Relaxed structures from a DFT study of O on C's site next to O on C's site in C (Fd-3m)

They can include metastable forms and reference structures, such as a clean host or a free molecule. Learned potentials proposed many of the starting structures, and made any amorphous part.

A periodic cell (C254O2, charge +1, net moment 1 μB), relaxed in r2SCAN:
256
Lattice="-7.1195 7.1195 7.1195 7.1195 -7.1195 7.1195 7.1195 7.1195 -7.1195" pbc="T T T"
C 6.224 6.243 -6.217
C 7.1 5.331 -5.321
C 6.224 7.998 -4.462
C 7.849 6.078 -4.297
C 5.325 5.335 -3.555
C 7.1 7.102 -3.551
C 8.882 5.323 -3.543
C 9.785 2.669 -2.67
C 4.441 4.447 -2.667
C 2.667 6.231 -2.668
C 4.445 8.009 -2.669
C 2.669 9.798 -2.662
C 8.007 4.428 -2.647
C 6.201 6.229 -2.649
C 3.557 1.785 -1.776
C 8.895 3.549 -1.769
C 5.337 3.559 -1.779
C 3.555 5.341 -1.777
C 7.112 5.336 -1.771
C 1.78 7.123 -1.777
C 5.325 7.118 -1.769
C 3.558 8.904 -1.778
C 1.78 10.693 -1.766
C 2.66 0.88 -0.878
C 4.451 2.669 -0.888
C 8.009 2.665 -0.884
C 11.557 2.676 -0.895
C 6.225 4.448 -0.885
C 2.666 4.452 -0.891
C 9.785 4.45 -0.889
C 0.89 6.232 -0.888
C 4.441 6.23 -0.883
C 8.006 6.228 -0.889
C 2.669 8.012 -0.887
C 6.227 8.007 -0.892
C 0.891 9.798 -0.882
C 1.779 1.833 -0.053
C 5.354 1.783 -0.002
C 8.897 1.778 0.003
C 12.434 1.787 -0.007
C 3.557 3.556 -0.005
C 7.121 3.56 0.003
C 10.671 3.565 0
C 1.778 5.342 0.001
C 5.335 5.338 0.002
C 0.002 7.122 0.004
C 3.555 7.12 0.004
C 7.118 7.118 -0.001
C 1.78 8.904 0.003
C 0.002 10.689 0.008
O 0.684 1.058 0.723
C 2.786 -0.89 0.906
C 4.48 0.896 0.885
C 8.012 0.889 0.891
C 11.555 0.893 0.888
C 2.66 2.658 0.9
C 6.237 2.673 0.891
C 9.785 2.673 0.891
C 4.447 4.447 0.893
C 0.886 4.454 0.887
C 8.009 4.452 0.892
C 2.667 6.231 0.892
C 6.227 6.229 0.891
C 0.889 8.012 0.892
C 4.448 8.01 0.89
C -0.892 9.792 0.893
C 2.67 9.793 0.892
C 0.891 11.584 0.909
O 2.137 -0.016 1.797
C 5.36 -0.001 1.782
C 8.899 0 1.78
C 12.445 0.002 1.778
C -0.072 1.83 1.771
C 3.6 1.788 1.779
C 7.125 1.783 1.783
C 10.671 1.783 1.781
C 1.776 3.557 1.774
C 5.349 3.565 1.781
C 8.898 3.564 1.783
C -0.003 5.341 1.78
C 3.557 5.338 1.779
C 7.12 5.342 1.781
C -1.782 7.121 1.781
C 1.778 7.12 1.78
C 5.337 7.119 1.779
C -0.002 8.901 1.782
C 3.559 8.901 1.78
C 1.781 10.683 1.785
C 0.897 2.646 2.641
C 2.669 -2.668 2.671
C 4.482 -0.899 2.679
C 8.012 -0.889 2.669
C 11.56 -0.891 2.672
C 2.786 0.875 2.67
C 6.241 0.892 2.673
C 9.786 0.893 2.673
C 4.469 2.68 2.669
C 8.012 2.675 2.675
C 11.56 2.674 2.67
C 2.669 4.445 2.668
C -0.894 4.45 2.666
C 6.234 4.455 2.672
C -2.672 6.231 2.671
C 0.889 6.229 2.668
C 4.447 6.229 2.669
C -0.892 8.009 2.671
C 2.667 8.01 2.668
C 6.227 8.01 2.668
C 0.887 9.789 2.672
C -0.919 11.549 2.671
C 1.785 1.736 3.522
C 3.558 -3.558 3.56
C 5.355 -1.784 3.565
C 8.899 -1.777 3.557
C 3.605 -0.007 3.582
C 7.126 0.002 3.563
C 10.675 0.002 3.561
C -1.784 1.783 3.556
C 5.353 1.783 3.564
C 8.899 1.786 3.565
C -0.004 3.548 3.551
C -3.564 3.564 3.564
C 3.563 3.556 3.555
C 7.122 3.567 3.566
C -1.781 5.341 3.561
C 1.778 5.335 3.555
C 5.339 5.34 3.559
C -3.562 7.121 3.562
C 0 7.119 3.558
C 3.553 7.119 3.554
C 7.117 7.121 3.559
C -1.785 8.898 3.562
C 1.778 8.899 3.559
C 5.335 8.9 3.555
C -0.007 10.671 3.564
C 9.785 -4.448 4.448
C 4.45 -2.669 4.449
C 8.009 -2.663 4.444
C 2.669 -0.89 4.448
C 0.891 0.872 4.436
C -0.89 2.665 4.445
C 2.675 2.652 4.432
C 0.892 4.44 4.44
C 4.45 4.449 4.449
C -0.886 6.228 4.445
C 2.667 6.227 4.446
C 6.225 6.234 4.45
C 0.89 8.008 4.448
C 4.438 8.011 4.44
C 6.238 -0.889 4.454
C 4.472 0.888 4.464
C 8.012 0.894 4.454
C 6.235 2.675 4.454
C -2.67 4.451 4.451
C 8.012 4.46 4.461
C -4.45 6.232 4.455
C -2.673 8.007 4.453
C -0.894 9.785 4.452
C 5.335 -3.557 5.337
C 8.898 -3.545 5.326
C 3.558 -1.78 5.339
C 7.122 -1.776 5.34
C 1.781 -0.004 5.336
C 5.351 0.001 5.348
C 0.002 1.773 5.331
C 3.564 1.774 5.337
C 7.123 1.785 5.345
C 1.78 3.546 5.327
C -1.779 3.559 5.338
C 5.341 3.562 5.341
C -3.556 5.345 5.344
C 0.002 5.334 5.333
C 3.556 5.336 5.336
C -5.343 7.126 5.343
C -1.771 7.119 5.335
C 1.778 7.117 5.336
C 5.317 7.12 5.323
C 0.001 8.897 5.34
C 3.552 8.9 5.335
C 7.115 5.349 5.352
C 8.001 -4.424 6.205
C 6.224 -2.662 6.226
C 4.449 -0.888 6.23
C 2.67 0.888 6.227
C 6.235 0.892 6.236
C -2.669 2.671 6.23
C 0.891 2.663 6.222
C 4.45 2.67 6.229
C -0.884 4.446 6.225
C 2.669 4.443 6.222
C -4.445 4.468 6.248
C 6.229 4.455 6.235
C -2.65 6.231 6.22
C 0.892 6.225 6.225
C 4.441 6.23 6.226
C -0.882 8.009 6.227
C 2.665 8.009 6.228
C 6.19 8.017 6.2
C -6.223 6.259 6.254
C 7.11 -3.545 7.115
C 1.778 -1.778 7.12
C 5.335 -1.775 7.12
C 3.559 0.001 7.119
C -1.779 1.779 7.119
C 1.78 1.777 7.116
C 5.341 1.781 7.121
C -3.555 3.563 7.126
C 0.004 3.555 7.115
C 3.558 3.559 7.116
C -1.767 5.336 7.118
C 1.779 5.335 7.114
C 5.335 5.344 7.117
C -3.52 7.121 7.112
C 0.006 7.117 7.117
C 3.552 7.119 7.117
C 7.048 7.129 7.07
C -5.334 5.378 7.164
C 6.19 -4.419 8.003
C 4.438 -2.66 8.009
C 2.667 -0.887 8.01
C 6.227 -0.887 8.01
C 0.889 0.888 8.008
C 4.448 0.89 8.01
C -0.884 2.665 8.008
C 2.669 2.668 8.007
C -2.647 4.436 8.012
C 0.892 4.446 8.006
C 4.445 4.45 8.01
C -0.879 6.227 8.008
C 2.667 6.227 8.007
C 5.317 -3.542 8.899
C 3.553 -1.774 8.901
C 1.778 0.001 8.899
C 0.002 1.777 8.897
C 3.555 1.777 8.899
C 5.325 3.55 8.902
C -1.768 3.552 8.899
C 1.78 3.558 8.897
C -3.514 5.318 8.907
C 0.006 5.337 8.898
C 3.555 5.339 8.898
C 2.667 -2.665 9.793
C 0.889 -0.888 9.79
C 2.667 0.889 9.789
C -2.67 2.67 9.788
C 0.89 2.669 9.787
C 4.441 2.663 9.789
C -0.882 4.446 9.789
C 2.667 4.449 9.788
C 1.778 -1.775 10.684
C 1.778 1.78 10.677
C 0.002 3.56 10.676
C 3.555 3.558 10.679
C 0.886 0.893 11.566
C -0.896 2.674 11.562
C -0.009 1.785 12.445

A periodic cell (C254O2), relaxed in r2SCAN:
256
Lattice="-7.1195 7.1195 7.1195 7.1195 -7.1195 7.1195 7.1195 7.1195 -7.1195" pbc="T T T"
C 7.085 5.33 -5.323
C 6.174 8 -4.43
C 7.839 6.089 -4.309
C 5.319 5.334 -3.554
C 8.876 5.331 -3.551
C 7.085 7.104 -3.549
C 5.311 8.896 -3.547
C 9.784 2.671 -2.672
C 4.442 4.447 -2.667
C 8.007 4.432 -2.652
C 4.43 8.011 -2.658
C 2.664 9.8 -2.658
C 6.197 6.228 -2.647
C 5.345 3.562 -1.782
C 8.895 3.552 -1.772
C 3.556 5.343 -1.777
C 7.113 5.338 -1.773
C 1.777 7.122 -1.774
C 5.321 7.119 -1.766
C 3.55 8.904 -1.771
C 1.777 10.698 -1.762
C 2.702 0.906 -0.899
C 0.91 2.678 -0.898
C 4.468 2.676 -0.895
C 8.01 2.667 -0.886
C 11.551 2.674 -0.894
C 2.674 4.456 -0.891
C 6.231 4.452 -0.886
C 9.784 4.452 -0.89
C 0.89 6.229 -0.886
C 4.442 6.233 -0.881
C 8.007 6.23 -0.891
C 2.664 8.013 -0.883
C 6.226 8.008 -0.891
C 0.889 9.8 -0.88
C 1.948 1.92 -0.14
C 14.114 0.01 0.015
C 5.363 1.786 -0.006
C 8.895 1.779 0.001
C 12.422 1.787 -0.007
C -0.001 3.552 0.004
C 3.59 3.582 -0.001
C 7.124 3.563 0.002
C 10.668 3.565 -0.001
C 1.78 5.338 0.001
C 5.345 5.348 0.004
C 0.001 7.12 0.004
C 3.554 7.121 0.006
C 1.778 8.905 0.006
C -0.001 10.691 0.009
C 2.792 -0.875 0.901
O 0.51 0.897 0.883
C 4.49 0.899 0.881
C 8.012 0.89 0.891
C 11.542 0.889 0.891
C 2.702 2.68 0.875
C 6.243 2.676 0.891
C 9.781 2.674 0.892
C 0.889 4.442 0.887
C 4.466 4.463 0.89
C 8.01 4.455 0.893
C 2.667 6.229 0.893
C 6.233 6.235 0.892
C 0.89 8.011 0.892
C 4.448 8.011 0.892
C -0.893 9.791 0.892
C 2.669 9.795 0.894
C 0.887 11.589 0.91
O 2.158 -0.008 1.788
C 5.364 0.001 1.78
C 8.895 0 1.78
C 12.417 -0.01 1.79
C -0.125 1.765 1.77
C 3.613 1.799 1.771
C 7.127 1.785 1.784
C 10.663 1.783 1.783
C 1.781 3.54 1.761
C 5.357 3.571 1.782
C 8.896 3.566 1.785
C -0.001 5.334 1.777
C 3.561 5.338 1.779
C 7.123 5.346 1.784
C 1.778 7.118 1.779
C 5.339 7.121 1.782
C 0 8.9 1.778
C 3.559 8.902 1.781
C 1.779 10.687 1.784
C 0.886 2.619 2.621
C 2.668 -2.662 2.667
C 4.484 -0.897 2.677
C 8.011 -0.889 2.669
C 11.543 -0.896 2.677
C 2.792 0.88 2.656
C 6.243 0.893 2.673
C 9.78 0.893 2.675
C 4.476 2.682 2.667
C 8.011 2.678 2.678
C 11.551 2.674 2.675
C -0.895 4.443 2.663
C 2.668 4.438 2.662
C 6.237 4.458 2.675
C 0.889 6.224 2.665
C 4.448 6.23 2.671
C -0.887 8.008 2.664
C 2.666 8.009 2.667
C 0.888 9.791 2.67
C -0.923 11.547 2.671
C 1.781 1.731 3.51
C -0.005 3.534 3.539
C 3.558 -3.556 3.559
C 7.123 -3.562 3.561
C 5.356 -1.784 3.565
C 8.896 -1.777 3.557
C 3.608 -0.002 3.577
C 7.126 0.002 3.564
C 10.664 0 3.567
C 5.356 1.785 3.564
C 8.895 1.787 3.569
C 3.564 3.554 3.551
C 7.123 3.571 3.571
C 10.671 3.566 3.566
C -1.78 5.337 3.558
C 1.778 5.329 3.55
C 5.34 5.341 3.563
C -3.559 7.121 3.562
C 0.003 7.116 3.553
C 3.552 7.118 3.554
C -1.775 8.896 3.552
C 1.778 8.9 3.557
C 5.337 8.9 3.561
C -0.007 10.673 3.562
C 4.451 -2.669 4.45
C 8.012 -2.662 4.443
C 2.668 -0.887 4.442
C 0.887 0.87 4.431
C 2.672 2.648 4.425
C -0.897 2.661 4.444
C 0.89 4.431 4.432
C 4.448 4.448 4.449
C -0.883 6.225 4.441
C 2.665 6.223 4.443
C -2.653 8.01 4.437
C 0.891 8.007 4.445
C 4.435 8.009 4.442
C -0.888 9.786 4.447
C 6.229 -4.451 4.454
C 6.238 -0.891 4.456
C 9.782 -0.888 4.454
C 4.473 0.888 4.462
C 8.01 0.894 4.457
C 6.236 2.676 4.456
C -2.672 4.451 4.452
C 8.01 4.468 4.469
C -4.451 6.238 4.462
C 6.224 6.237 4.457
C 7.119 -5.343 5.348
C 5.336 -3.56 5.341
C 8.899 -3.542 5.323
C 3.558 -1.779 5.336
C 7.123 -1.781 5.342
C 1.779 -0.003 5.332
C 5.352 0 5.348
C -0.001 1.772 5.328
C 3.563 1.773 5.333
C 7.122 1.786 5.347
C 1.777 3.542 5.322
C -1.78 3.558 5.338
C 5.339 3.562 5.342
C -3.555 5.349 5.346
C 0.003 5.329 5.328
C 3.551 5.334 5.334
C -1.763 7.118 5.329
C 1.777 7.115 5.334
C 5.313 7.121 5.328
C -3.529 8.9 5.318
C 0.005 8.897 5.337
C 3.549 8.901 5.334
C 7.115 5.361 5.366
C -5.339 7.139 5.359
C 6.229 -2.674 6.231
C 4.45 -0.89 6.229
C 2.669 0.887 6.224
C 6.235 0.891 6.236
C -2.672 2.672 6.232
C 0.889 2.66 6.219
C 4.447 2.668 6.227
C -0.884 4.444 6.224
C 2.664 4.438 6.219
C 6.223 4.456 6.239
C -2.644 6.233 6.218
C 0.892 6.222 6.222
C 4.431 6.225 6.226
C -0.877 8.009 6.223
C 2.661 8.008 6.226
C 6.179 8.012 6.213
C -4.447 4.475 6.252
C -6.233 6.279 6.281
C 1.778 -1.776 7.12
C 5.337 -1.781 7.12
C 0 0.002 7.119
C 3.559 -0.001 7.117
C -1.78 1.78 7.12
C 1.778 1.775 7.115
C 5.339 1.78 7.119
C -3.557 3.566 7.127
C 0.003 3.553 7.114
C 3.55 3.551 7.116
C -1.764 5.336 7.115
C 1.776 5.331 7.112
C 5.311 5.327 7.123
C -3.506 7.129 7.101
C 0.007 7.116 7.115
C 3.544 7.116 7.117
C -5.338 5.39 7.169
C 6.179 -4.433 8.008
C 4.435 -2.662 8.01
C 2.666 -0.887 8.01
C 6.228 -0.892 8.009
C 0.89 0.889 8.009
C 4.448 0.888 8.008
C -0.885 2.664 8.009
C 2.664 2.663 8.006
C -2.646 4.438 8.012
C 0.891 4.443 8.005
C 4.43 4.438 8.009
C -0.877 6.226 8.007
C 2.66 6.225 8.007
C 6.174 6.21 8.019
C 5.313 -3.548 8.898
C 3.552 -1.774 8.901
C 1.778 0.001 8.901
C 5.339 -0.002 8.898
C 0.001 1.777 8.9
C 3.554 1.774 8.899
C 5.321 3.546 8.9
C -1.768 3.552 8.9
C 1.777 3.554 8.898
C -3.512 5.323 8.902
C 0.006 5.336 8.898
C 3.544 5.333 8.899
C 2.665 -2.663 9.796
C 0.889 -0.885 9.795
C 4.448 -0.89 9.79
C -0.891 0.891 9.792
C 2.667 0.888 9.791
C -2.669 2.671 9.79
C 0.89 2.666 9.79
C 4.442 2.661 9.786
C -0.881 4.444 9.791
C 2.663 4.446 9.788
C 1.778 -1.77 10.69
C -0.001 0.003 10.686
C 1.78 1.779 10.681
C 3.556 3.557 10.676
C 0.889 0.893 11.578
C 2.674 2.671 11.563
